Relaxed structures from a DFT study of the gas-phase ligand exchange RuF5 + Al(CH3)3 → Ru(CH3)F4 + Al(CH3)2F

They can include metastable forms and fragments. Learned potentials proposed many of the starting structures.

A free molecule (1 C, 4 F, 3 H and 1 Ru atoms, quartet), relaxed in ωB97X-D3(BJ):
9
pbc="F F F"
Ru 0.059 0.615 0.701
C -0.071 -0.718 -0.818
H 0.969 -0.912 -1.108
H -0.577 -1.59 -0.389
H -0.655 -0.207 -1.593
F -1.056 -0.311 1.833
F -1.37 1.627 0.143
F 1.194 1.719 -0.231
F 1.507 -0.222 1.462

The products' complex (1 Al, 3 C, 5 F, 9 H and 1 Ru atoms, quartet), relaxed in ωB97X-D3(BJ):
19
pbc="F F F"
Ru -1.893 0.895 -0.995
F -3.514 0.64 -0.205
F -2.388 1.805 -2.514
F 1.24 -1.205 -0.773
F 0.091 1.176 -1.358
F -0.824 0.091 0.637
Al 0.866 0.213 0.023
C -1.877 -0.904 -1.894
H -2.764 -0.964 -2.539
H -1.879 -1.655 -1.092
H -0.937 -0.945 -2.463
C 2.085 1.431 0.906
H 1.601 1.936 1.758
H 2.412 2.214 0.201
H 2.987 0.928 1.288
C 1.191 -1.367 2.2
H 0.962 -0.627 2.97
H 0.407 -2.048 1.863
H 2.233 -1.614 1.987

The reactants' complex (1 Al, 3 C, 5 F, 9 H and 1 Ru atoms, quartet), relaxed in ωB97X-D3(BJ):
19
pbc="F F F"
Ru -1.018 0.377 -2.595
F -0.01 1.509 -3.621
F -2.101 -0.112 -4.003
F -2.225 -0.259 -1.33
F 0.109 -1.07 -2.626
F 0.125 0.982 -0.94
Al 0.642 0.034 0.441
C 1.98 1.034 1.431
H 2.967 0.907 0.952
H 1.767 2.114 1.456
H 2.074 0.677 2.47
C 0.326 -1.873 0.353
H 0.373 -2.333 1.355
H 1.102 -2.346 -0.272
H -0.647 -2.111 -0.101
C -1.286 0.596 1.712
H -1.116 -0.022 2.598
H -1.104 1.672 1.79
H -1.958 0.225 0.929
